Relaxed surfaces of HfZr3Pd2 (Fd-3m)

Miller indices refer to the conventional cell with roughly a = 12.4 Å. A slab's termination, or an adsorbate's site, needn't be the most stable one. Unless it was free, the lattice is the bulk crystal's, which may come from another functional.

A (110) slab (8 Hf, 16 Pd and 24 Zr atoms), relaxed in r2SCAN with the first 24 atoms held:
48
Lattice="8.8327 0 0 0 12.4914 0 0 0 22.2338" pbc="T T F"
Pd 6.625 5.811 6.435
Pd 2.208 6.68 6.435
Zr 0.494 1.585 6.48
Zr 3.923 1.585 6.48
Zr 4.91 10.906 6.48
Zr 8.339 10.906 6.48
Hf 6.625 3.108 6.866
Hf 2.208 9.384 6.866
Pd 6.625 0.417 7.33
Pd 2.208 12.074 7.33
Zr 0.537 4.627 7.378
Zr 3.879 4.627 7.378
Zr 4.954 7.864 7.378
Zr 8.295 7.864 7.378
Hf 0 0 9.067
Hf 4.416 0 9.067
Zr 2.208 2.337 9.067
Pd 5.026 2.692 9.067
Pd 8.223 2.692 9.067
Zr 6.625 5.46 9.067
Zr 2.208 7.031 9.067
Pd 0.609 9.799 9.067
Pd 3.807 9.799 9.067
Zr 6.625 10.154 9.067
Pd 6.625 0.462 10.617
Pd 2.208 12.03 10.617
Zr 0.577 4.698 10.717
Zr 3.84 4.698 10.717
Zr 4.993 7.793 10.717
Zr 8.256 7.793 10.717
Hf 6.625 3.175 11.241
Hf 2.208 9.316 11.241
Zr 0.566 1.496 11.842
Zr 3.851 1.496 11.842
Zr 4.982 10.995 11.842
Zr 8.267 10.995 11.842
Pd 6.625 5.859 11.965
Pd 2.208 6.633 11.965
Zr 6.625 0.908 13.345
Pd 4.957 3.534 13.316
Pd 8.292 3.534 13.316
Pd 0.541 8.957 13.316
Pd 3.876 8.957 13.316
Zr 2.208 11.584 13.345
Zr 2.208 3.707 13.39
Hf 0 6.246 13.379
Hf 4.416 6.246 13.379
Zr 6.625 8.784 13.39

A (110) slab (8 Hf, 16 Pd and 24 Zr atoms), relaxed in r2SCAN with the first 24 atoms held:
48
Lattice="8.8327 0 0 0 12.4914 0 0 0 22.2338" pbc="T T F"
Zr 2.208 3.731 6.32
Zr 6.625 8.761 6.32
Zr 6.625 0.841 6.398
Pd 4.964 3.541 6.382
Pd 8.285 3.541 6.382
Hf 0 6.246 6.354
Hf 4.416 6.246 6.354
Pd 0.548 8.95 6.382
Pd 3.868 8.95 6.382
Zr 2.208 11.651 6.398
Pd 6.625 5.865 7.787
Pd 2.208 6.627 7.787
Zr 0.548 1.561 7.91
Zr 3.868 1.561 7.91
Zr 4.965 10.93 7.91
Zr 8.284 10.93 7.91
Hf 6.625 3.123 8.458
Hf 2.208 9.369 8.458
Zr 0.548 4.684 9.007
Zr 3.868 4.684 9.007
Zr 4.965 7.807 9.007
Zr 8.284 7.807 9.007
Pd 6.625 0.431 9.067
Pd 2.208 12.061 9.067
Hf 0 0 10.64
Hf 4.416 0 10.64
Zr 2.208 2.362 10.72
Pd 5.147 2.671 10.65
Pd 8.102 2.671 10.65
Zr 6.625 5.535 10.675
Zr 2.208 6.956 10.675
Pd 0.731 9.82 10.65
Pd 3.686 9.82 10.65
Zr 6.625 10.129 10.72
Zr 0.514 4.62 12.333
Zr 3.903 4.62 12.333
Zr 4.93 7.871 12.333
Zr 8.319 7.871 12.333
Pd 6.625 0.496 12.39
Pd 2.208 11.995 12.39
Hf 6.625 3.182 12.922
Hf 2.208 9.31 12.922
Zr 0.476 1.575 13.195
Zr 3.94 1.575 13.195
Zr 4.892 10.916 13.195
Zr 8.357 10.916 13.195
Pd 6.625 5.869 13.313
Pd 2.208 6.623 13.313

A (110) slab with H added as an adsorbate (1 H, 8 Hf, 16 Pd and 24 Zr atoms), relaxed in r2SCAN with the first 24 atoms held:
49
Lattice="8.8327 0 0 0 12.4914 0 0 0 22.2338" pbc="T T F"
Zr 2.208 3.731 6.32
Zr 6.625 8.761 6.32
Zr 6.625 0.841 6.398
Pd 4.964 3.541 6.382
Pd 8.285 3.541 6.382
Hf 0 6.246 6.354
Hf 4.416 6.246 6.354
Pd 0.548 8.95 6.382
Pd 3.868 8.95 6.382
Zr 2.208 11.651 6.398
Pd 6.625 5.865 7.787
Pd 2.208 6.627 7.787
Zr 0.548 1.561 7.91
Zr 3.868 1.561 7.91
Zr 4.965 10.93 7.91
Zr 8.284 10.93 7.91
Hf 6.625 3.123 8.458
Hf 2.208 9.369 8.458
Zr 0.548 4.684 9.007
Zr 3.868 4.684 9.007
Zr 4.965 7.807 9.007
Zr 8.284 7.807 9.007
Pd 6.625 0.431 9.067
Pd 2.208 12.061 9.067
Pd 3.808 9.75 10.622
Hf 8.825 0.064 10.653
Zr 2.244 2.387 10.694
Pd 5.182 2.607 10.651
Pd 8.157 2.751 10.652
Zr 6.643 5.541 10.672
Zr 2.261 6.98 10.677
Pd 0.813 9.895 10.656
Zr 6.716 10.136 10.728
Hf 4.401 12.428 10.66
Zr 4.007 4.612 12.288
Zr 5.113 7.842 12.349
Pd 6.592 0.605 12.361
Zr 0.655 4.701 12.354
Zr 8.511 7.935 12.351
Pd 2.186 12.125 12.428
Hf 6.711 3.267 12.914
Hf 2.39 9.413 12.884
Zr 4.002 1.568 13.192
Zr 0.493 1.667 13.22
Zr 5.058 10.89 13.229
Zr 8.373 11.005 13.193
Pd 7.001 5.911 13.328
Pd 2.549 6.701 13.293
H 0.494 9.221 13.799

A (110) slab with H added as an adsorbate (1 H, 8 Hf, 16 Pd and 24 Zr atoms), relaxed in r2SCAN with the first 24 atoms held:
49
Lattice="8.8327 0 0 0 12.4914 0 0 0 22.2338" pbc="T T F"
Pd 6.625 5.811 6.435
Pd 2.208 6.68 6.435
Zr 0.494 1.585 6.48
Zr 3.923 1.585 6.48
Zr 4.91 10.906 6.48
Zr 8.339 10.906 6.48
Hf 6.625 3.108 6.866
Hf 2.208 9.384 6.866
Pd 6.625 0.417 7.33
Pd 2.208 12.074 7.33
Zr 0.537 4.627 7.378
Zr 3.879 4.627 7.378
Zr 4.954 7.864 7.378
Zr 8.295 7.864 7.378
Hf 0 0 9.067
Hf 4.416 0 9.067
Zr 2.208 2.337 9.067
Pd 5.026 2.692 9.067
Pd 8.223 2.692 9.067
Zr 6.625 5.46 9.067
Zr 2.208 7.031 9.067
Pd 0.609 9.799 9.067
Pd 3.807 9.799 9.067
Zr 6.625 10.154 9.067
Pd 6.625 0.478 10.579
Pd 2.208 12.043 10.601
Zr 0.589 4.709 10.724
Zr 3.828 4.709 10.724
Zr 4.984 7.79 10.72
Zr 8.265 7.79 10.72
Hf 6.625 3.171 11.234
Hf 2.208 9.343 11.215
Zr 0.555 1.517 11.829
Zr 3.861 1.517 11.829
Pd 6.625 5.837 11.942
Zr 4.991 11.059 11.871
Zr 8.258 11.059 11.871
Pd 2.208 6.664 12.017
Pd 4.968 3.512 13.338
Pd 8.281 3.512 13.338
Zr 6.625 8.773 13.284
Pd 0.561 8.917 13.257
Pd 3.855 8.917 13.257
H 6.625 11.141 13.254
Zr 2.208 11.626 13.307
Zr 6.625 0.989 13.407
Zr 2.208 3.711 13.39
Hf 4.447 6.21 13.397
Hf 8.802 6.21 13.397

A (110) slab (8 Hf, 16 Pd and 24 Zr atoms), relaxed in r2SCAN with the first 24 atoms held:
48
Lattice="8.8327 0 0 0 12.4914 0 0 0 22.2338" pbc="T T F"
Zr 2.208 3.731 6.32
Zr 6.625 8.761 6.32
Zr 6.625 0.841 6.398
Pd 4.964 3.541 6.382
Pd 8.285 3.541 6.382
Hf 0 6.246 6.354
Hf 4.416 6.246 6.354
Pd 0.548 8.95 6.382
Pd 3.868 8.95 6.382
Zr 2.208 11.651 6.398
Pd 6.625 5.865 7.787
Pd 2.208 6.627 7.787
Zr 0.548 1.561 7.91
Zr 3.868 1.561 7.91
Zr 4.965 10.93 7.91
Zr 8.284 10.93 7.91
Hf 6.625 3.123 8.458
Hf 2.208 9.369 8.458
Zr 0.548 4.684 9.007
Zr 3.868 4.684 9.007
Zr 4.965 7.807 9.007
Zr 8.284 7.807 9.007
Pd 6.625 0.431 9.067
Pd 2.208 12.061 9.067
Hf 8.814 0.062 10.647
Pd 8.169 2.744 10.637
Pd 3.763 9.751 10.634
Hf 4.408 12.436 10.649
Zr 2.259 2.369 10.712
Pd 5.212 2.6 10.659
Zr 6.664 5.542 10.681
Zr 2.258 6.962 10.678
Pd 0.802 9.892 10.66
Zr 6.682 10.13 10.713
Zr 4.036 4.591 12.292
Zr 8.474 7.902 12.298
Pd 6.595 0.503 12.416
Zr 0.669 4.681 12.351
Zr 5.096 7.828 12.359
Pd 2.176 12.007 12.397
Hf 6.737 3.19 12.909
Hf 2.344 9.328 12.92
Zr 3.999 1.52 13.183
Zr 0.549 1.655 13.204
Zr 4.993 10.844 13.201
Zr 8.433 10.975 13.179
Pd 6.971 5.86 13.322
Pd 2.576 6.661 13.323
